Relaxed structures from a DFT study of the fcc Ir(111) / 7 atomic planes of bcc W(110) / fcc Ir(111) junction

They can include metastable forms and reference structures, such as a clean host or a free molecule. Learned potentials proposed many of the starting structures, and made any amorphous part.

The stack (Ir150W98), relaxed in r2SCAN under constraints:
248
Lattice="8.1821 0 0 1.4145 11.8735 0 0 0 49" pbc="T T F"
Ir 2.726 1.594 6.5
Ir 5.453 1.594 6.5
Ir 8.181 1.594 6.5
Ir 1.372 3.968 6.5
Ir 4.1 3.968 6.5
Ir 6.827 3.968 6.5
Ir 2.746 6.343 6.5
Ir 5.473 6.343 6.5
Ir 8.201 6.343 6.5
Ir 1.393 8.718 6.5
Ir 4.12 8.718 6.5
Ir 6.847 8.718 6.5
Ir 2.766 11.092 6.5
Ir 5.494 11.092 6.5
Ir 8.221 11.092 6.5
Ir 1.36 0.8 8.713
Ir 4.088 0.8 8.713
Ir 6.815 0.8 8.713
Ir 2.734 3.175 8.713
Ir 5.462 3.175 8.713
Ir 8.189 3.175 8.713
Ir 1.381 5.549 8.713
Ir 4.108 5.549 8.713
Ir 6.835 5.549 8.713
Ir 2.755 7.924 8.713
Ir 5.482 7.924 8.713
Ir 8.209 7.924 8.713
Ir 1.401 10.299 8.713
Ir 4.128 10.299 8.713
Ir 6.856 10.299 8.713
Ir 2.718 0.002 10.896
Ir 5.439 0 10.911
Ir 1.348 2.378 10.887
Ir 4.088 2.382 10.889
Ir 6.811 2.379 10.896
Ir 2.743 4.758 10.894
Ir 5.478 4.767 10.893
Ir 8.207 4.765 10.897
Ir 1.413 7.14 10.906
Ir 4.134 7.132 10.912
Ir 6.861 7.139 10.912
Ir 2.774 9.507 10.907
Ir 5.498 9.503 10.924
Ir 8.216 9.505 10.914
Ir 9.57 11.868 10.895
Ir 8.155 1.549 13.094
Ir 2.696 1.586 13.069
Ir 5.434 1.59 13.116
Ir 1.376 3.933 13.103
Ir 4.116 3.966 13.068
Ir 6.855 3.978 13.089
Ir 2.78 6.328 13.12
Ir 5.527 6.342 13.128
Ir 8.256 6.365 13.116
Ir 1.403 8.736 13.124
Ir 4.127 8.711 13.139
Ir 2.744 11.095 13.099
Ir 5.478 11.095 13.145
Ir 8.211 11.076 13.147
Ir 6.871 8.712 13.163
Ir 4.003 0.865 15.31
Ir 8.131 3.084 15.291
Ir 2.752 3.204 15.308
Ir 5.472 3.238 15.258
Ir 6.971 5.535 15.328
Ir 4.107 10.308 15.341
Ir 6.663 0.739 15.423
Ir 1.311 0.832 15.395
Ir 1.471 5.468 15.36
Ir 4.183 5.559 15.408
Ir 2.831 7.874 15.36
Ir 8.344 7.898 15.433
Ir 1.424 10.315 15.446
Ir 5.502 7.901 15.48
Ir 6.772 10.249 15.486
W 2.427 1.961 17.596
W 3.169 4.568 17.615
W 2.934 11.294 17.626
W 4.596 0.291 17.694
W 7.689 1.279 17.658
W 5.391 2.824 17.71
W 8.434 3.835 17.663
W 6.121 5.385 17.659
W 1.045 6.348 17.712
W 4.075 7.135 17.653
W 7.103 7.981 17.67
W 1.963 8.814 17.661
W 5.061 9.655 17.667
W 8.131 10.565 17.671
W 6.053 0.756 19.931
W 0.891 1.617 19.924
W 3.881 2.45 19.922
W 6.905 3.313 19.917
W 1.74 4.157 19.925
W 4.733 4.998 19.931
W 7.756 5.868 19.923
W 2.602 6.7 19.932
W 5.628 7.543 19.934
W 8.662 8.422 19.939
W 3.516 9.239 19.929
W 6.556 10.084 19.939
W 1.41 10.954 19.931
W 4.433 11.778 19.922
W 4.508 0.336 22.184
W 7.534 1.191 22.187
W 2.373 2.033 22.182
W 5.393 2.88 22.177
W 8.413 3.737 22.178
W 3.251 4.579 22.183
W 6.273 5.427 22.187
W 1.114 6.281 22.183
W 4.138 7.124 22.189
W 7.162 7.972 22.196
W 2.007 8.823 22.189
W 5.031 9.667 22.191
W 8.059 10.52 22.196
W 2.901 11.365 22.187
W 6.015 0.765 24.448
W 0.856 1.613 24.446
W 3.88 2.459 24.445
W 6.903 3.308 24.446
W 1.743 4.157 24.445
W 4.768 5.004 24.446
W 7.79 5.851 24.449
W 4.406 11.788 24.449
W 2.632 6.702 24.45
W 5.654 7.55 24.452
W 8.678 8.396 24.453
W 3.519 9.245 24.452
W 6.541 10.094 24.453
W 1.385 10.94 24.453
W 4.497 0.344 26.716
W 7.522 1.187 26.709
W 2.363 2.036 26.703
W 5.39 2.887 26.709
W 8.415 3.73 26.707
W 3.26 4.583 26.702
W 6.285 5.428 26.711
W 1.125 6.273 26.714
W 4.15 7.128 26.711
W 7.171 7.97 26.716
W 2.009 8.817 26.721
W 5.029 9.674 26.72
W 8.049 10.516 26.715
W 2.889 11.364 26.711
W 5.986 0.764 28.967
W 0.829 1.606 28.965
W 3.863 2.485 28.959
W 6.899 3.303 28.969
W 1.758 4.147 28.96
W 4.793 5.017 28.967
W 7.816 5.842 28.976
W 2.669 6.692 28.967
W 5.69 7.554 28.974
W 8.679 8.387 28.976
W 3.522 9.249 28.982
W 6.539 10.094 28.974
W 1.35 10.935 28.968
W 4.372 11.805 28.976
W 4.429 0.411 31.186
W 7.458 1.2 31.246
W 2.303 2.042 31.228
W 5.345 2.878 31.237
W 8.444 3.72 31.231
W 3.331 4.627 31.228
W 1.211 6.228 31.205
W 4.306 7.216 31.239
W 2.009 8.759 31.189
W 5.052 9.771 31.234
W 2.737 11.32 31.24
W 6.318 5.36 31.272
W 7.226 7.899 31.302
W 7.969 10.507 31.284
Ir 0.701 1.973 33.42
Ir 1.972 4.322 33.413
Ir 6.213 1.946 33.539
Ir 3.544 1.97 33.464
Ir 4.807 4.386 33.452
Ir 3.276 6.684 33.474
Ir 6.106 6.776 33.503
Ir 6.266 11.414 33.541
Ir 8.978 11.504 33.491
Ir 7.489 4.379 33.558
Ir 8.799 6.811 33.587
Ir 4.743 9.029 33.607
Ir 7.545 9.148 33.59
Ir 2.084 9.185 33.64
Ir 3.584 11.482 33.571
Ir 2.07 2.784 35.735
Ir 0.726 0.414 35.77
Ir 3.455 0.437 35.782
Ir 6.161 0.4 35.779
Ir 4.785 2.808 35.774
Ir 7.508 2.783 35.759
Ir 3.41 5.148 35.75
Ir 0.677 5.167 35.753
Ir 6.126 5.167 35.798
Ir 2.048 7.536 35.782
Ir 4.769 7.494 35.804
Ir 7.491 7.531 35.829
Ir 3.468 9.924 35.809
Ir 6.171 9.878 35.795
Ir 8.911 9.911 35.83
Ir 2.06 1.212 37.986
Ir 4.794 1.212 37.992
Ir 7.515 1.204 37.987
Ir 0.697 3.575 37.974
Ir 3.415 3.577 37.983
Ir 6.155 3.58 37.991
Ir 2.052 5.946 37.987
Ir 4.769 5.94 38.003
Ir 7.514 5.947 38.002
Ir 3.424 8.325 38.002
Ir 6.143 8.323 38.011
Ir 8.884 8.328 38.009
Ir 2.091 10.713 38.005
Ir 4.82 10.711 38.001
Ir 7.538 10.704 38.004
Ir 0.681 1.996 40.185
Ir 3.408 1.996 40.185
Ir 6.136 1.996 40.185
Ir 2.055 4.371 40.185
Ir 4.782 4.371 40.185
Ir 7.509 4.371 40.185
Ir 3.429 6.746 40.185
Ir 6.156 6.746 40.185
Ir 8.883 6.746 40.185
Ir 2.075 9.12 40.185
Ir 4.802 9.12 40.185
Ir 7.53 9.12 40.185
Ir 3.449 11.495 40.185
Ir 6.176 11.495 40.185
Ir 8.904 11.495 40.185
Ir 0.672 0.415 42.398
Ir 3.4 0.415 42.398
Ir 6.127 0.415 42.398
Ir 2.046 2.79 42.398
Ir 4.774 2.79 42.398
Ir 7.501 2.79 42.398
Ir 0.693 5.165 42.398
Ir 3.42 5.165 42.398
Ir 6.147 5.165 42.398
Ir 2.067 7.539 42.398
Ir 4.794 7.539 42.398
Ir 7.521 7.539 42.398
Ir 3.44 9.914 42.398
Ir 6.168 9.914 42.398
Ir 8.895 9.914 42.398

The stack (Ir150W98), relaxed in r2SCAN under constraints:
248
Lattice="8.1821 0 0 1.4145 11.8735 0 0 0 49" pbc="T T F"
Ir 2.726 1.594 6.5
Ir 5.453 1.594 6.5
Ir 8.181 1.594 6.5
Ir 1.372 3.968 6.5
Ir 4.1 3.968 6.5
Ir 6.827 3.968 6.5
Ir 2.746 6.343 6.5
Ir 5.473 6.343 6.5
Ir 8.201 6.343 6.5
Ir 1.393 8.718 6.5
Ir 4.12 8.718 6.5
Ir 6.847 8.718 6.5
Ir 2.766 11.092 6.5
Ir 5.494 11.092 6.5
Ir 8.221 11.092 6.5
Ir 1.36 0.8 8.713
Ir 4.088 0.8 8.713
Ir 6.815 0.8 8.713
Ir 2.734 3.175 8.713
Ir 5.462 3.175 8.713
Ir 8.189 3.175 8.713
Ir 1.381 5.549 8.713
Ir 4.108 5.549 8.713
Ir 6.835 5.549 8.713
Ir 2.755 7.924 8.713
Ir 5.482 7.924 8.713
Ir 8.209 7.924 8.713
Ir 1.401 10.299 8.713
Ir 4.128 10.299 8.713
Ir 6.856 10.299 8.713
Ir 2.719 0.003 10.897
Ir 1.349 2.38 10.885
Ir 4.089 2.384 10.888
Ir 6.811 2.38 10.893
Ir 2.745 4.76 10.894
Ir 5.481 4.771 10.891
Ir 8.209 4.766 10.896
Ir 1.413 7.14 10.909
Ir 4.132 7.133 10.914
Ir 6.861 7.141 10.913
Ir 2.775 9.508 10.91
Ir 5.494 9.502 10.924
Ir 8.215 9.505 10.913
Ir 6.85 11.872 10.907
Ir 9.571 11.869 10.893
Ir 2.698 1.594 13.068
Ir 5.432 1.578 13.105
Ir 8.156 1.553 13.089
Ir 1.383 3.938 13.1
Ir 4.127 3.977 13.066
Ir 6.856 3.973 13.084
Ir 2.78 6.327 13.126
Ir 5.527 6.347 13.136
Ir 8.252 6.365 13.115
Ir 1.401 8.738 13.124
Ir 2.744 11.101 13.099
Ir 5.478 11.086 13.15
Ir 8.21 11.077 13.135
Ir 4.124 8.707 13.151
Ir 6.867 8.716 13.164
Ir 5.477 3.207 15.243
Ir 3.996 0.858 15.301
Ir 8.136 3.099 15.29
Ir 2.778 3.227 15.303
Ir 6.971 5.511 15.325
Ir 4.089 10.309 15.348
Ir 6.675 0.742 15.413
Ir 1.315 0.862 15.383
Ir 1.461 5.469 15.39
Ir 4.189 5.567 15.414
Ir 2.813 7.876 15.382
Ir 8.331 7.905 15.415
Ir 1.417 10.341 15.432
Ir 5.514 7.902 15.499
Ir 6.782 10.253 15.5
W 7.673 1.428 17.643
W 2.406 2.083 17.6
W 8.415 3.992 17.641
W 3.151 4.686 17.63
W 2.935 11.418 17.63
W 4.616 0.449 17.689
W 5.383 3.005 17.712
W 6.143 5.57 17.67
W 1.062 6.498 17.702
W 4.075 7.256 17.666
W 7.129 8.149 17.673
W 1.981 8.948 17.665
W 5.073 9.792 17.671
W 8.147 10.715 17.668
W 3.021 0.049 19.917
W 6.056 0.909 19.931
W 0.887 1.764 19.916
W 3.879 2.597 19.921
W 6.906 3.464 19.916
W 1.734 4.301 19.924
W 4.735 5.149 19.935
W 7.761 6.018 19.924
W 2.607 6.841 19.938
W 5.636 7.695 19.938
W 8.671 8.57 19.941
W 3.524 9.38 19.93
W 6.563 10.236 19.941
W 1.415 11.101 19.932
W 4.512 0.487 22.183
W 7.537 1.342 22.183
W 2.375 2.18 22.179
W 5.396 3.032 22.178
W 8.416 3.886 22.178
W 3.253 4.725 22.186
W 6.276 5.576 22.188
W 1.116 6.429 22.187
W 4.141 7.272 22.193
W 7.165 8.121 22.197
W 2.01 8.97 22.191
W 5.035 9.817 22.191
W 8.062 10.669 22.196
W 2.904 11.512 22.183
W 2.996 0.064 24.446
W 6.02 0.915 24.445
W 0.861 1.762 24.443
W 3.885 2.609 24.445
W 6.908 3.459 24.446
W 1.747 4.306 24.446
W 4.77 5.154 24.449
W 1.387 11.091 24.449
W 7.793 6.002 24.452
W 2.632 6.849 24.452
W 5.655 7.699 24.453
W 8.679 8.546 24.455
W 3.52 9.392 24.453
W 6.544 10.244 24.452
W 4.506 0.491 26.708
W 7.531 1.337 26.708
W 2.376 2.187 26.701
W 5.399 3.036 26.706
W 8.424 3.878 26.712
W 3.265 4.732 26.71
W 6.287 5.582 26.713
W 1.125 6.421 26.72
W 4.145 7.276 26.72
W 7.166 8.127 26.719
W 2.003 8.966 26.715
W 5.029 9.82 26.715
W 8.051 10.669 26.715
W 2.893 11.512 26.702
W 2.978 0.072 28.958
W 6.017 0.926 28.969
W 0.87 1.738 28.957
W 3.905 2.613 28.961
W 6.934 3.465 28.961
W 1.78 4.289 28.974
W 4.805 5.158 28.964
W 7.806 6.006 28.974
W 2.635 6.844 28.982
W 5.661 7.71 28.977
W 8.653 8.543 28.981
W 3.485 9.399 28.967
W 6.519 10.258 28.981
W 1.358 11.08 28.966
W 4.469 0.514 31.228
W 7.562 1.358 31.234
W 2.414 2.159 31.226
W 5.465 3.048 31.234
W 8.481 3.809 31.195
W 3.401 4.742 31.23
W 4.157 7.306 31.187
W 4.927 9.859 31.208
W 2.809 11.465 31.23
W 6.387 5.617 31.27
W 1.124 6.315 31.255
W 7.131 8.222 31.3
W 1.864 8.879 31.254
W 8.019 10.76 31.269
Ir 2.759 0.037 33.4
Ir 4.026 2.388 33.402
Ir 1.205 2.385 33.481
Ir 6.723 2.413 33.52
Ir 5.351 4.723 33.485
Ir 8.075 4.821 33.511
Ir 8.224 9.431 33.515
Ir 2.865 9.548 33.484
Ir 9.535 11.825 33.465
Ir 2.566 4.776 33.573
Ir 6.762 7.065 33.595
Ir 1.403 7.192 33.609
Ir 5.541 9.431 33.597
Ir 6.862 11.854 33.552
Ir 4.062 7.078 33.655
Ir 2.671 1.574 35.734
Ir 5.414 1.582 35.75
Ir 5.475 11.076 35.75
Ir 8.137 1.552 35.775
Ir 1.286 3.924 35.783
Ir 4.012 3.943 35.764
Ir 6.758 3.962 35.773
Ir 2.682 6.315 35.814
Ir 5.413 6.313 35.833
Ir 8.156 6.352 35.798
Ir 1.383 8.737 35.809
Ir 4.106 8.709 35.793
Ir 6.841 8.697 35.831
Ir 2.743 11.086 35.762
Ir 8.209 11.062 35.8
Ir 1.323 0.783 37.986
Ir 4.044 0.786 37.975
Ir 6.764 0.78 37.989
Ir 2.677 3.147 37.986
Ir 8.125 3.149 37.991
Ir 5.406 3.156 37.986
Ir 1.329 5.522 38.003
Ir 4.058 5.518 38.008
Ir 6.793 5.529 38.005
Ir 2.727 7.909 38.006
Ir 5.449 7.905 38.011
Ir 8.189 7.909 38.014
Ir 1.382 10.293 38.006
Ir 4.103 10.29 37.991
Ir 6.82 10.286 38.002
Ir 1.329 2.364 40.187
Ir 4.056 2.364 40.187
Ir 6.784 2.364 40.187
Ir 2.703 4.738 40.187
Ir 5.43 4.738 40.187
Ir 8.158 4.738 40.187
Ir 1.349 7.113 40.187
Ir 4.077 7.113 40.187
Ir 6.804 7.113 40.187
Ir 2.723 9.488 40.187
Ir 5.451 9.488 40.187
Ir 8.178 9.488 40.187
Ir 4.097 11.862 40.187
Ir 6.824 11.862 40.187
Ir 9.552 11.862 40.187
Ir 2.691 1.57 42.4
Ir 5.418 1.57 42.4
Ir 8.146 1.57 42.4
Ir 1.337 3.945 42.4
Ir 4.065 3.945 42.4
Ir 6.792 3.945 42.4
Ir 2.711 6.319 42.4
Ir 5.439 6.319 42.4
Ir 8.166 6.319 42.4
Ir 1.358 8.694 42.4
Ir 4.085 8.694 42.4
Ir 6.812 8.694 42.4
Ir 2.732 11.069 42.4
Ir 5.459 11.069 42.4
Ir 8.186 11.069 42.4

The stack (Ir149W98), relaxed in r2SCAN under constraints:
247
Lattice="8.1821 0 0 1.4145 11.8735 0 0 0 49" pbc="T T F"
Ir 2.726 1.594 6.5
Ir 5.453 1.594 6.5
Ir 8.181 1.594 6.5
Ir 1.372 3.968 6.5
Ir 4.1 3.968 6.5
Ir 6.827 3.968 6.5
Ir 2.746 6.343 6.5
Ir 5.473 6.343 6.5
Ir 8.201 6.343 6.5
Ir 1.393 8.718 6.5
Ir 4.12 8.718 6.5
Ir 6.847 8.718 6.5
Ir 2.766 11.092 6.5
Ir 5.494 11.092 6.5
Ir 8.221 11.092 6.5
Ir 1.36 0.8 8.713
Ir 4.088 0.8 8.713
Ir 6.815 0.8 8.713
Ir 2.734 3.175 8.713
Ir 5.462 3.175 8.713
Ir 8.189 3.175 8.713
Ir 1.381 5.549 8.713
Ir 4.108 5.549 8.713
Ir 6.835 5.549 8.713
Ir 2.755 7.924 8.713
Ir 5.482 7.924 8.713
Ir 8.209 7.924 8.713
Ir 1.401 10.299 8.713
Ir 4.128 10.299 8.713
Ir 6.856 10.299 8.713
Ir 0.004 0.003 10.903
Ir 2.733 0 10.907
Ir 5.475 0.023 10.915
Ir 1.359 2.374 10.909
Ir 4.099 2.381 10.925
Ir 6.827 2.396 10.934
Ir 2.736 4.778 10.9
Ir 5.465 4.752 10.922
Ir 8.191 4.751 10.908
Ir 1.374 7.117 10.891
Ir 4.109 7.146 10.882
Ir 6.839 7.113 10.893
Ir 2.755 9.503 10.891
Ir 5.505 9.511 10.884
Ir 8.226 9.5 10.883
Ir 6.868 8.717 13.038
Ir 4.154 8.786 13.048
Ir 2.721 1.55 13.125
Ir 8.215 1.554 13.116
Ir 1.404 3.95 13.067
Ir 4.057 3.98 13.104
Ir 8.182 6.323 13.121
Ir 2.76 6.407 13.104
Ir 5.426 6.372 13.079
Ir 1.369 8.688 13.091
Ir 5.55 11.126 13.099
Ir 8.239 11.063 13.076
Ir 5.493 1.625 13.186
Ir 6.832 3.974 13.234
Ir 2.76 11.051 13.158
Ir 4.142 0.807 15.35
Ir 2.544 2.902 15.429
Ir 8.655 4.583 15.411
Ir 6.527 6.125 15.445
Ir 4.375 7.652 15.376
Ir 4.482 10.243 15.355
Ir 1.344 0.51 15.467
Ir 7.345 2.308 15.48
Ir 5.112 3.638 15.461
Ir 9.008 7.228 15.496
Ir 1.855 9.711 15.458
Ir 3.002 5.466 15.58
Ir 6.876 8.944 15.591
Ir 7.943 11.537 15.584
W 5.716 1.944 17.517
W 0.69 2.903 17.529
W 6.698 4.509 17.524
W 2.412 7.994 17.515
W 7.923 0.398 17.595
W 2.774 1.221 17.613
W 3.65 3.755 17.647
W 1.461 5.499 17.644
W 4.566 6.244 17.597
W 7.502 7.185 17.632
W 5.309 8.813 17.624
W 8.442 9.712 17.576
W 3.229 10.579 17.611
W 6.223 11.291 17.551
W 7.281 2.446 19.817
W 5.167 4.133 19.847
W 8.165 4.991 19.848
W 9.056 7.562 19.847
W 7.794 11.778 19.834
W 1.232 0.773 19.863
W 4.265 1.594 19.857
W 2.123 3.309 19.868
W 3.013 5.855 19.862
W 6.033 6.685 19.864
W 3.878 8.387 19.859
W 6.904 9.242 19.861
W 1.752 10.093 19.85
W 4.77 10.933 19.866
W 7.902 0.325 22.111
W 2.747 1.174 22.119
W 5.77 2.017 22.109
W 0.608 2.869 22.114
W 3.637 3.717 22.113
W 6.66 4.561 22.11
W 1.496 5.416 22.115
W 4.523 6.258 22.114
W 7.545 7.109 22.115
W 2.385 7.959 22.115
W 5.407 8.803 22.118
W 8.429 9.657 22.116
W 3.269 10.504 22.116
W 6.295 11.348 22.118
W 1.232 0.745 24.379
W 4.256 1.595 24.376
W 7.278 2.441 24.374
W 2.119 3.291 24.376
W 5.145 4.138 24.373
W 8.168 4.987 24.374
W 3.01 5.835 24.374
W 6.036 6.684 24.376
W 9.057 7.532 24.378
W 3.899 8.382 24.378
W 6.922 9.229 24.379
W 1.761 10.076 24.379
W 4.785 10.924 24.379
W 7.806 11.773 24.379
W 7.899 0.32 26.642
W 2.739 1.168 26.639
W 5.761 2.022 26.643
W 0.605 2.866 26.634
W 3.628 3.715 26.631
W 6.655 4.564 26.636
W 1.498 5.411 26.635
W 4.525 6.263 26.63
W 7.549 7.106 26.64
W 2.389 7.954 26.641
W 5.415 8.809 26.641
W 8.435 9.648 26.645
W 3.273 10.497 26.648
W 6.294 11.353 26.647
W 1.2 0.741 28.893
W 4.224 1.61 28.905
W 7.25 2.438 28.891
W 2.095 3.288 28.89
W 5.129 4.165 28.886
W 8.164 4.977 28.896
W 3.021 5.83 28.886
W 6.057 6.697 28.893
W 0.898 7.518 28.906
W 3.934 8.374 28.893
W 6.951 9.233 28.905
W 1.762 10.064 28.906
W 4.788 10.931 28.909
W 7.799 11.769 28.905
W 5.704 2.097 31.121
W 2.486 7.915 31.141
W 3.281 10.458 31.112
W 7.806 0.285 31.207
W 2.596 1.152 31.163
W 0.531 2.857 31.167
W 3.575 3.737 31.155
W 6.614 4.553 31.161
W 1.524 5.391 31.158
W 4.597 6.309 31.157
W 7.576 7.023 31.196
W 5.561 8.895 31.175
W 8.48 9.554 31.229
W 6.308 11.458 31.183
Ir 1.941 3.554 33.336
Ir 3.213 5.9 33.329
Ir 0.613 1.218 33.425
Ir 4.766 3.548 33.411
Ir 6.034 5.981 33.389
Ir 4.506 8.266 33.39
Ir 7.336 8.377 33.435
Ir 6.067 1.119 33.452
Ir 3.393 1.169 33.512
Ir 7.431 3.521 33.45
Ir 8.709 5.952 33.478
Ir 1.835 8.381 33.521
Ir 5.96 10.614 33.533
Ir 8.782 10.743 33.524
Ir 3.302 10.744 33.58
Ir 1.953 1.996 35.698
Ir 4.68 2.014 35.713
Ir 7.388 1.977 35.706
Ir 0.552 4.357 35.681
Ir 3.296 4.365 35.663
Ir 6.011 4.388 35.703
Ir 1.903 6.738 35.677
Ir 4.636 6.729 35.682
Ir 7.352 6.75 35.725
Ir 3.271 9.105 35.715
Ir 5.995 9.076 35.736
Ir 4.689 11.495 35.742
Ir 7.396 11.457 35.727
Ir 8.717 9.115 35.758
Ir 1.956 11.496 35.763
Ir 1.903 0.419 37.936
Ir 4.631 0.415 37.931
Ir 7.349 0.409 37.934
Ir 0.557 2.783 37.916
Ir 3.286 2.792 37.916
Ir 6.02 2.791 37.92
Ir 1.921 5.153 37.903
Ir 4.642 5.157 37.912
Ir 7.382 5.159 37.917
Ir 3.276 7.523 37.917
Ir 5.996 7.519 37.933
Ir 8.741 7.526 37.93
Ir 1.927 9.906 37.939
Ir 4.649 9.903 37.933
Ir 7.369 9.902 37.942
Ir 0.533 1.2 40.114
Ir 3.26 1.2 40.114
Ir 5.987 1.2 40.114
Ir 1.906 3.575 40.114
Ir 4.634 3.575 40.114
Ir 7.361 3.575 40.114
Ir 3.28 5.95 40.114
Ir 6.008 5.95 40.114
Ir 8.735 5.95 40.114
Ir 1.927 8.324 40.114
Ir 4.654 8.324 40.114
Ir 7.381 8.324 40.114
Ir 3.301 10.699 40.114
Ir 6.028 10.699 40.114
Ir 8.755 10.699 40.114
Ir 1.898 1.994 42.328
Ir 4.625 1.994 42.328
Ir 7.353 1.994 42.328
Ir 0.544 4.369 42.328
Ir 3.272 4.369 42.328
Ir 5.999 4.369 42.328
Ir 1.918 6.743 42.328
Ir 4.646 6.743 42.328
Ir 7.373 6.743 42.328
Ir 3.292 9.118 42.328
Ir 6.019 9.118 42.328
Ir 8.747 9.118 42.328
Ir 1.939 11.493 42.328
Ir 4.666 11.493 42.328
Ir 7.393 11.493 42.328
